Relaxed structures: P6322 Ni3N(0001) on Pm-3m NiAl(110)

5 cells of Ni3N(0001) on 8 of NiAl(110), with [1-100] along [1-10]; the film is strained by +2.1% and +0.0% in the plane and −1.1% along its normal. The learned potential PET-MAD placed the film on the substrate, for up to three pairs of terminations. DFT then relaxed up to 6 Å on each side of the interface, with the rest of the substrate held and the rest of the film rigid, and the same atoms of each slab alone.

The interface (48 Al, 30 N and 138 Ni atoms), relaxed in r2SCAN+rVV10:
216
Lattice="0 8.0815 0 -11.429 -4.0408 0 0 0 38.4" pbc="T T F"
Al -10.001 0.004 7.496
Al -7.144 0.004 7.496
Al -4.286 0.004 7.496
Al -1.429 0.003 7.496
Al -10.001 4.044 7.496
Al -7.144 4.044 7.496
Al -4.286 4.044 7.496
Al -1.429 4.044 7.496
Ni -8.572 -2.018 7.634
Ni -5.715 -2.018 7.634
Ni -8.572 2.023 7.634
Ni -5.715 2.023 7.634
Ni -2.857 2.023 7.634
Ni 0 2.023 7.634
Ni -2.857 6.063 7.634
Ni 0 6.063 7.634
Al -10.001 -2.02 9.556
Al -7.144 -2.02 9.556
Ni -8.573 0 9.611
Ni -5.715 0 9.611
Ni -2.858 0 9.611
Ni -0.001 0 9.611
Al -10.001 2.02 9.556
Al -7.144 2.02 9.556
Al -4.287 2.02 9.556
Al -1.429 2.02 9.556
Ni -8.573 4.04 9.611
Ni -5.715 4.04 9.611
Ni -2.858 4.04 9.611
Ni -0.001 4.04 9.611
Al -4.287 6.061 9.556
Al -1.429 6.061 9.556
Ni -8.572 -2.021 11.579
Ni -5.714 -2.021 11.579
Al -10.001 0 11.588
Al -7.144 0 11.588
Al -4.286 0 11.588
Al -1.429 0 11.588
Ni -8.572 2.02 11.579
Ni -5.714 2.02 11.579
Ni -2.857 2.02 11.579
Ni 0 2.02 11.579
Al -10.001 4.041 11.588
Al -7.144 4.041 11.588
Al -4.286 4.041 11.588
Al -1.429 4.041 11.588
Ni -2.857 6.061 11.579
Ni 0 6.061 11.579
Al -9.999 -2.019 13.615
Al -7.153 -2.019 13.608
Ni -8.566 0.002 13.607
Ni -5.723 0.002 13.624
Ni -2.86 0.002 13.597
Al -10.002 2.02 13.61
Al -7.144 2.018 13.606
Al -4.288 2.02 13.606
Al -1.423 2.021 13.609
Ni -11.415 4.043 13.604
Ni -8.588 4.04 13.607
Ni -5.713 4.046 13.593
Ni -2.847 4.046 13.623
Ni -0.009 4.04 13.612
Al -4.286 6.059 13.604
Al -1.424 6.059 13.609
Ni -5.726 -2.018 15.625
Al -10.001 -0.007 15.576
Al -4.279 -0.018 15.61
Al -1.421 -0.012 15.57
Ni -8.57 2.022 15.643
Ni -5.718 1.986 15.643
Ni -2.856 2.02 15.629
Al -7.15 4.031 15.563
Al -4.295 4.021 15.607
Ni -2.85 6.025 15.636
Ni -11.421 -2.03 15.664
Ni -8.581 -2.031 15.674
Al -7.161 -0.011 15.654
Al -10.001 4.044 15.655
Al -1.412 4.028 15.661
Ni 0.001 6.06 15.657
Ni -2.793 -0.111 17.485
Ni -5.781 3.962 17.477
Ni -11.261 -0.034 17.597
Ni -8.741 -0.009 17.576
Ni -5.629 -0.007 17.613
Ni -0.178 0.017 17.594
Al -9.983 2.182 17.638
Ni -8.386 4.044 17.598
Ni -2.939 4.049 17.609
Al -10.009 -2.21 17.75
Al -7.085 -1.929 17.679
Al -7.143 1.871 17.692
Al -4.247 1.978 17.683
Al -1.501 2.088 17.661
Al -1.422 5.924 17.706
Al -4.334 6.004 17.657
Ni -7.568 0.046 19.649
Ni -5.511 1.53 19.638
Ni -9.975 4.027 19.56
Ni -3.05 5.64 19.639
Ni -7.89 -2.646 19.708
Ni -5.454 -1.311 19.687
Ni -9.982 -1.017 19.72
Ni -3.307 0.282 19.695
Ni -0.6 1.538 19.71
Ni -3.108 2.792 19.688
Ni -7.713 2.896 19.712
Ni -5.276 4.2 19.722
Ni -0.955 4.232 19.656
Ni -0.883 7.013 19.714
Ni -9.993 1.395 19.77
N -8.454 -1.192 20.708
N -3.896 -1.151 20.676
N -10.769 2.807 20.697
N -1.561 2.829 20.682
N -6.155 2.901 20.69
Ni -6.958 1.52 21.748
Ni -2.355 1.497 21.729
Ni -9.216 2.872 21.747
Ni -2.379 4.195 21.734
Ni -2.363 6.915 21.745
Ni -9.29 -2.537 21.76
Ni -6.929 -1.206 21.775
Ni -9.176 0.169 21.811
Ni -4.688 0.169 21.755
Ni -0.053 0.151 21.776
Ni -4.624 2.819 21.766
Ni -0.052 2.893 21.761
Ni -6.925 4.236 21.759
Ni -0.138 5.537 21.761
Ni -4.641 5.566 21.761
N -10.741 0.184 22.817
N -6.197 0.177 22.806
N -1.603 0.171 22.801
N -8.467 4.219 22.797
N -3.895 4.208 22.796
Ni -7.686 -2.525 23.841
Ni -10.006 -1.205 23.845
Ni -5.433 -1.197 23.84
Ni -3.147 0.184 23.842
Ni -9.962 1.526 23.84
Ni -5.399 1.517 23.84
Ni -0.822 1.515 23.837
Ni -7.714 2.845 23.829
Ni -3.143 2.84 23.836
Ni -5.43 4.221 23.844
Ni -3.108 5.556 23.838
Ni -0.865 6.878 23.841
Ni -7.713 0.19 23.867
Ni -9.996 4.223 23.857
Ni -0.86 4.223 23.85
N -8.466 -1.183 24.881
N -3.895 -1.183 24.881
N -10.752 2.858 24.881
N -6.18 2.858 24.881
N -1.609 2.858 24.881
Ni -9.244 -2.527 25.928
Ni -6.931 -1.199 25.936
Ni -9.218 0.183 25.92
Ni -4.647 0.183 25.92
Ni -0.075 0.183 25.92
Ni -6.958 1.514 25.928
Ni -2.386 1.514 25.928
Ni -9.217 2.842 25.936
Ni -4.645 2.842 25.936
Ni -0.074 2.842 25.936
Ni -6.933 4.224 25.92
Ni -2.361 4.224 25.92
Ni -4.672 5.555 25.928
Ni -0.101 5.555 25.928
Ni -2.36 6.882 25.936
N -10.753 0.169 26.97
N -6.182 0.169 26.97
N -1.61 0.169 26.97
N -8.468 4.21 26.97
N -3.896 4.21 26.97
Ni -7.68 -2.515 27.998
Ni -9.991 -1.208 27.988
Ni -5.42 -1.208 27.988
Ni -7.731 0.177 28.001
Ni -3.16 0.177 28.001
Ni -9.966 1.526 27.998
Ni -5.394 1.526 27.998
Ni -0.823 1.526 27.998
Ni -7.705 2.833 27.988
Ni -3.134 2.833 27.988
Ni -10.017 4.218 28.001
Ni -5.445 4.218 28.001
Ni -0.874 4.218 28.001
Ni -3.108 5.567 27.998
Ni -0.848 6.874 27.988
N -8.464 -1.184 29.077
N -3.893 -1.184 29.077
N -10.75 2.856 29.077
N -6.179 2.856 29.077
N -1.607 2.856 29.077
Ni -9.249 -2.552 30.094
Ni -6.905 -1.182 30.103
Ni -9.252 0.183 30.091
Ni -4.681 0.183 30.091
Ni -0.109 0.183 30.091
Ni -6.963 1.489 30.094
Ni -2.392 1.489 30.094
Ni -9.191 2.859 30.103
Ni -4.62 2.859 30.103
Ni -0.048 2.859 30.103
Ni -6.966 4.224 30.091
Ni -2.395 4.224 30.091
Ni -4.677 5.53 30.094
Ni -0.106 5.53 30.094
Ni -2.334 6.899 30.103
N -10.773 0.173 30.957
N -6.201 0.173 30.957
N -1.629 0.174 30.957
N -8.487 4.214 30.957
N -3.915 4.214 30.957

The strained slab of P6322 Ni3N(0001) alone (30 N and 90 Ni atoms), relaxed in r2SCAN+rVV10:
120
Lattice="0 8.0815 0 -11.429 -4.0408 0 0 0 25.6" pbc="T T F"
Ni -7.637 -2.61 7.221
Ni -10.059 -1.223 7.21
Ni -5.487 -1.223 7.21
Ni -7.668 0.235 7.21
Ni -3.097 0.235 7.21
Ni -9.922 1.431 7.221
Ni -5.351 1.431 7.221
Ni -0.779 1.432 7.221
Ni -7.773 2.818 7.21
Ni -3.201 2.818 7.21
Ni -9.954 4.276 7.21
Ni -5.382 4.276 7.21
Ni -0.811 4.276 7.21
Ni -3.065 5.472 7.221
Ni -0.915 6.859 7.21
N -8.438 -1.192 7.958
N -3.866 -1.192 7.958
N -10.724 2.848 7.958
N -6.152 2.849 7.958
N -1.581 2.849 7.958
Ni -9.241 -2.525 9.2
Ni -6.946 -1.204 9.203
Ni -9.205 0.15 9.195
Ni -4.634 0.15 9.195
Ni -0.062 0.15 9.196
Ni -6.955 1.516 9.2
Ni -2.383 1.516 9.2
Ni -9.232 2.837 9.203
Ni -4.66 2.837 9.203
Ni -0.088 2.837 9.203
Ni -6.92 4.191 9.195
Ni -2.348 4.191 9.196
Ni -4.669 5.556 9.2
Ni -0.098 5.556 9.2
Ni -2.374 6.878 9.203
N -10.749 0.163 10.212
N -6.177 0.163 10.212
N -1.606 0.162 10.212
N -8.463 4.203 10.212
N -3.892 4.203 10.212
Ni -7.682 -2.531 11.268
Ni -9.998 -1.209 11.265
Ni -5.426 -1.209 11.265
Ni -7.715 0.17 11.278
Ni -3.143 0.17 11.278
Ni -9.968 1.51 11.268
Ni -5.397 1.51 11.268
Ni -0.825 1.51 11.268
Ni -7.712 2.832 11.265
Ni -3.141 2.832 11.265
Ni -10.001 4.211 11.278
Ni -5.429 4.211 11.278
Ni -0.858 4.211 11.278
Ni -3.111 5.551 11.268
Ni -0.855 6.873 11.265
N -8.465 -1.193 12.309
N -3.893 -1.193 12.309
N -10.75 2.847 12.309
N -6.179 2.847 12.309
N -1.607 2.847 12.309
Ni -9.217 0.173 13.348
Ni -4.645 0.173 13.348
Ni -0.074 0.173 13.348
Ni -6.931 4.213 13.348
Ni -2.359 4.213 13.348
Ni -9.242 -2.537 13.355
Ni -6.929 -1.209 13.363
Ni -6.957 1.503 13.355
Ni -2.385 1.504 13.355
Ni -9.215 2.831 13.363
Ni -4.644 2.831 13.363
Ni -0.072 2.831 13.363
Ni -4.671 5.544 13.355
Ni -0.099 5.544 13.355
Ni -2.358 6.872 13.363
N -10.752 0.159 14.397
N -6.18 0.159 14.397
N -1.609 0.159 14.397
N -8.466 4.2 14.397
N -3.894 4.2 14.397
Ni -7.678 -2.525 15.425
Ni -9.99 -1.218 15.415
Ni -5.418 -1.218 15.415
Ni -7.73 0.167 15.428
Ni -3.158 0.167 15.428
Ni -9.964 1.516 15.425
Ni -5.393 1.516 15.425
Ni -0.821 1.516 15.425
Ni -7.704 2.823 15.415
Ni -3.132 2.823 15.415
Ni -10.015 4.208 15.428
Ni -5.444 4.208 15.428
Ni -0.872 4.208 15.428
Ni -3.107 5.556 15.425
Ni -0.847 6.864 15.415
N -8.463 -1.195 16.504
N -3.891 -1.195 16.504
N -10.749 2.846 16.504
N -6.177 2.846 16.504
N -1.605 2.846 16.504
Ni -9.247 -2.562 17.521
Ni -6.904 -1.192 17.53
Ni -9.251 0.173 17.518
Ni -4.679 0.173 17.518
Ni -0.107 0.173 17.518
Ni -6.961 1.479 17.521
Ni -2.39 1.479 17.521
Ni -9.19 2.848 17.53
Ni -4.618 2.848 17.53
Ni -0.046 2.848 17.53
Ni -6.965 4.213 17.518
Ni -2.393 4.214 17.518
Ni -4.676 5.52 17.521
Ni -0.104 5.52 17.521
Ni -2.332 6.889 17.53
N -10.771 0.163 18.384
N -6.199 0.163 18.384
N -1.628 0.163 18.384
N -8.485 4.204 18.384
N -3.914 4.204 18.384

The interface (48 Al, 30 N and 138 Ni atoms), relaxed in r2SCAN+rVV10:
216
Lattice="0 8.0815 0 -11.429 -4.0408 0 0 0 35.84" pbc="T T F"
Al -10.001 0.004 6.582
Al -7.144 0.004 6.582
Al -4.286 0.004 6.582
Al -1.429 0.003 6.582
Al -10.001 4.044 6.582
Al -7.144 4.044 6.582
Al -4.286 4.044 6.582
Al -1.429 4.044 6.582
Ni -8.572 -2.018 6.72
Ni -5.715 -2.018 6.72
Ni -8.572 2.023 6.72
Ni -5.715 2.023 6.72
Ni -2.857 2.023 6.72
Ni 0 2.023 6.72
Ni -2.857 6.063 6.72
Ni 0 6.063 6.72
Al -10.001 -2.02 8.642
Al -7.144 -2.02 8.642
Al -10.001 2.02 8.642
Al -7.144 2.02 8.642
Al -4.287 2.02 8.642
Al -1.429 2.02 8.642
Al -4.287 6.061 8.642
Al -1.429 6.061 8.642
Ni -8.573 0 8.697
Ni -5.715 0 8.697
Ni -2.858 0 8.697
Ni -0.001 0 8.697
Ni -8.573 4.04 8.697
Ni -5.715 4.04 8.697
Ni -2.858 4.04 8.697
Ni -0.001 4.04 8.697
Ni -8.572 -2.021 10.665
Ni -5.714 -2.021 10.665
Al -10.001 0 10.674
Al -7.144 0 10.674
Al -4.286 0 10.674
Al -1.429 0 10.674
Ni -8.572 2.02 10.665
Ni -5.714 2.02 10.665
Ni -2.857 2.02 10.665
Ni 0 2.02 10.665
Al -10.001 4.041 10.674
Al -7.144 4.041 10.674
Al -4.286 4.041 10.674
Al -1.429 4.041 10.674
Ni -2.857 6.061 10.665
Ni 0 6.061 10.665
Al -9.986 -2.023 12.698
Al -7.146 -2.025 12.698
Ni -8.578 0.024 12.657
Ni -5.703 -0.003 12.683
Ni -2.857 -0.008 12.708
Ni -0.016 0.011 12.659
Al -10.005 2.017 12.691
Al -7.123 2.023 12.702
Al -4.293 2.017 12.705
Al -1.437 2.018 12.71
Ni -8.555 4.038 12.695
Ni -2.86 4.039 12.67
Ni -0.001 4.031 12.707
Ni -5.703 4.058 12.689
Al -4.279 6.062 12.718
Al -1.43 6.057 12.705
Al -7.186 -0.025 14.629
Al -10.035 4.01 14.628
Ni -11.397 -2.034 14.748
Al -9.968 -0.045 14.688
Al -4.264 -0.016 14.718
Al -1.407 -0.016 14.697
Ni -8.562 2.003 14.736
Al -7.091 4.003 14.707
Al -4.276 4.037 14.68
Al -1.451 4.028 14.683
Ni -0.001 6.014 14.745
Ni -8.549 -2.086 14.777
Ni -5.744 -2.03 14.764
Ni -5.689 1.987 14.809
Ni -2.9 1.997 14.755
Ni -2.822 6.067 14.805
Ni -5.865 -0.116 16.541
Ni -8.66 3.9 16.523
Ni -8.534 -0.13 16.638
Al -1.433 2.068 16.639
Ni -0.001 3.912 16.619
Ni -11.366 3.978 16.614
Al -9.932 1.911 16.724
Ni -5.561 3.928 16.729
Ni -2.885 4.034 16.669
Al -4.318 6.202 16.706
Al -10.01 -2.043 16.842
Ni -2.708 -0.089 16.771
Al -7.166 2.063 16.781
Al -7.123 -2.204 16.859
Al -4.269 1.892 16.865
Al -1.361 6.017 16.853
N -6.349 0.839 18.05
N -11.125 1.094 17.998
N -4.204 4.796 17.951
N -8.65 5.001 17.995
N -1.912 1.006 18.11
Ni -10.207 -0.329 18.815
Ni -10.232 -3.305 18.943
Ni -7.97 0.883 18.946
Ni -7.955 3.507 18.884
Ni -1.147 7.625 18.886
Ni -8.069 -1.688 19.02
Ni -5.729 -0.623 18.974
Ni -3.488 0.857 19.016
Ni -5.712 2.291 18.971
Ni -3.48 3.479 19.008
Ni -1.199 4.771 18.958
Ni -5.76 4.961 18.998
Ni -3.343 6.235 18.975
Ni -0.845 2.241 19.073
Ni -10.206 2.269 19.122
N -4.195 -0.535 20.053
N -8.809 -0.393 20.081
N -1.919 3.473 20.052
N -11.099 3.574 20.076
N -6.494 3.611 20.071
Ni -4.97 0.854 21.046
Ni -9.596 -1.79 21.054
Ni -7.254 -0.464 21.092
Ni -2.669 -0.509 21.084
Ni -9.519 0.932 21.11
Ni -0.376 0.879 21.105
Ni -7.269 2.248 21.064
Ni -2.71 2.173 21.055
Ni -4.965 3.541 21.096
Ni -9.533 3.589 21.101
Ni -0.384 3.574 21.106
Ni -2.673 4.873 21.065
Ni -7.259 4.961 21.057
Ni -4.977 6.241 21.073
Ni -0.455 6.247 21.055
N -11.073 0.899 22.137
N -6.49 0.892 22.121
N -1.927 0.864 22.137
N -4.198 4.904 22.133
N -8.788 4.957 22.122
Ni -10.314 -3.138 23.181
Ni -8.002 -1.802 23.162
Ni -10.316 -0.475 23.162
Ni -5.747 -0.481 23.163
Ni -8.021 0.905 23.181
Ni -3.467 0.888 23.167
Ni -10.291 2.236 23.17
Ni -5.714 2.225 23.167
Ni -1.153 2.221 23.166
Ni -3.463 3.541 23.17
Ni -8.029 3.577 23.157
Ni -5.744 4.935 23.168
Ni -1.18 4.934 23.173
Ni -3.432 6.258 23.166
Ni -1.176 7.585 23.165
N -8.782 -0.47 24.211
N -4.21 -0.47 24.211
N -11.068 3.571 24.211
N -6.496 3.571 24.211
N -1.925 3.571 24.211
Ni -9.571 -1.81 25.249
Ni -9.529 0.897 25.24
Ni -4.957 0.897 25.24
Ni -0.386 0.897 25.24
Ni -7.285 2.231 25.249
Ni -2.714 2.231 25.249
Ni -7.243 4.938 25.24
Ni -2.671 4.938 25.24
Ni -5 6.271 25.249
Ni -0.428 6.271 25.249
Ni -7.245 -0.485 25.254
Ni -2.674 -0.485 25.254
Ni -9.531 3.555 25.254
Ni -4.959 3.555 25.254
Ni -0.388 3.555 25.254
N -11.069 0.887 26.287
N -6.498 0.887 26.287
N -1.926 0.887 26.287
N -8.783 4.928 26.287
N -4.212 4.928 26.287
Ni -10.319 -3.16 27.318
Ni -8.009 -1.805 27.311
Ni -10.305 -0.474 27.305
Ni -5.733 -0.475 27.305
Ni -8.033 0.881 27.318
Ni -3.462 0.881 27.318
Ni -10.295 2.236 27.311
Ni -5.723 2.236 27.311
Ni -1.152 2.236 27.311
Ni -8.019 3.566 27.305
Ni -3.447 3.566 27.305
Ni -5.747 4.922 27.318
Ni -1.176 4.922 27.318
Ni -3.437 6.277 27.311
Ni -1.162 7.607 27.305
N -8.794 -0.47 28.499
N -4.223 -0.47 28.499
N -11.08 3.57 28.499
N -6.508 3.571 28.499
N -1.937 3.57 28.499
Ni -9.602 -1.873 29.293
Ni -7.185 -0.493 29.301
Ni -2.614 -0.493 29.301
Ni -9.568 0.954 29.294
Ni -4.996 0.954 29.294
Ni -0.424 0.954 29.294
Ni -7.316 2.168 29.293
Ni -2.744 2.168 29.293
Ni -9.471 3.548 29.301
Ni -4.9 3.548 29.301
Ni -0.328 3.548 29.301
Ni -7.282 4.995 29.294
Ni -2.71 4.995 29.294
Ni -5.03 6.208 29.293
Ni -0.459 6.208 29.293

The strained slab of P6322 Ni3N(0001) alone (30 N and 90 Ni atoms), relaxed in r2SCAN+rVV10:
120
Lattice="0 8.0815 0 -11.429 -4.0408 0 0 0 25.6" pbc="T T F"
N -11.032 0.887 7.247
N -6.46 0.887 7.247
N -1.889 0.887 7.247
N -8.746 4.928 7.247
N -4.174 4.928 7.247
Ni -10.266 -3.159 8.089
Ni -7.997 -1.837 8.094
Ni -10.314 -0.456 8.083
Ni -5.743 -0.456 8.083
Ni -7.98 0.881 8.089
Ni -3.409 0.881 8.089
Ni -10.283 2.204 8.094
Ni -5.712 2.204 8.094
Ni -1.14 2.204 8.094
Ni -8.029 3.584 8.083
Ni -3.457 3.584 8.083
Ni -5.694 4.922 8.089
Ni -1.123 4.922 8.089
Ni -3.426 6.245 8.094
Ni -1.171 7.625 8.083
N -8.767 -0.473 9.117
N -4.195 -0.473 9.117
N -11.053 3.568 9.117
N -6.481 3.568 9.117
N -1.909 3.568 9.117
Ni -9.563 -1.805 10.173
Ni -7.231 -0.501 10.178
Ni -2.66 -0.501 10.178
Ni -9.5 0.896 10.172
Ni -4.929 0.896 10.172
Ni -0.357 0.896 10.172
Ni -7.277 2.236 10.173
Ni -2.705 2.236 10.173
Ni -9.517 3.54 10.178
Ni -4.945 3.54 10.178
Ni -0.374 3.54 10.178
Ni -7.214 4.936 10.172
Ni -2.643 4.936 10.172
Ni -4.991 6.277 10.173
Ni -0.42 6.277 10.173
N -11.053 0.883 11.202
N -6.482 0.883 11.202
N -1.91 0.883 11.202
N -8.767 4.923 11.202
N -4.196 4.923 11.202
Ni -7.99 -1.815 12.245
Ni -10.306 -0.482 12.244
Ni -5.734 -0.482 12.244
Ni -10.276 2.226 12.245
Ni -5.705 2.226 12.245
Ni -1.133 2.226 12.245
Ni -8.02 3.559 12.244
Ni -3.449 3.558 12.244
Ni -3.419 6.266 12.245
Ni -1.163 7.599 12.244
Ni -10.299 -3.15 12.252
Ni -8.014 0.891 12.252
Ni -3.442 0.891 12.252
Ni -5.728 4.932 12.252
Ni -1.156 4.932 12.252
N -8.768 -0.473 13.291
N -4.196 -0.473 13.291
N -11.053 3.568 13.291
N -6.482 3.568 13.291
N -1.91 3.568 13.291
Ni -9.557 -1.813 14.328
Ni -7.231 -0.488 14.333
Ni -2.659 -0.488 14.333
Ni -9.514 0.895 14.32
Ni -4.943 0.895 14.32
Ni -0.371 0.895 14.32
Ni -7.271 2.228 14.328
Ni -2.699 2.228 14.328
Ni -9.517 3.553 14.333
Ni -4.945 3.553 14.333
Ni -0.373 3.553 14.333
Ni -7.229 4.936 14.32
Ni -2.657 4.936 14.32
Ni -4.985 6.269 14.328
Ni -0.414 6.269 14.328
N -11.055 0.884 15.367
N -6.483 0.884 15.367
N -1.911 0.884 15.367
N -8.769 4.925 15.367
N -4.197 4.925 15.367
Ni -10.304 -3.162 16.397
Ni -7.995 -1.807 16.391
Ni -10.29 -0.477 16.384
Ni -5.719 -0.477 16.384
Ni -8.019 0.878 16.397
Ni -3.447 0.878 16.397
Ni -10.28 2.233 16.391
Ni -5.709 2.233 16.391
Ni -1.137 2.233 16.391
Ni -8.005 3.564 16.384
Ni -3.433 3.564 16.384
Ni -5.733 4.919 16.397
Ni -1.161 4.919 16.397
Ni -3.423 6.274 16.391
Ni -1.147 7.604 16.384
N -8.78 -0.473 17.579
N -4.208 -0.473 17.579
N -11.066 3.568 17.579
N -6.494 3.568 17.579
N -1.922 3.568 17.579
Ni -9.587 -1.876 18.373
Ni -7.171 -0.496 18.381
Ni -2.599 -0.496 18.381
Ni -9.553 0.951 18.374
Ni -4.981 0.952 18.374
Ni -0.41 0.952 18.374
Ni -7.301 2.165 18.373
Ni -2.73 2.165 18.373
Ni -9.457 3.545 18.381
Ni -4.885 3.545 18.381
Ni -0.314 3.545 18.381
Ni -7.267 4.992 18.374
Ni -2.696 4.992 18.374
Ni -5.016 6.206 18.373
Ni -0.444 6.206 18.373
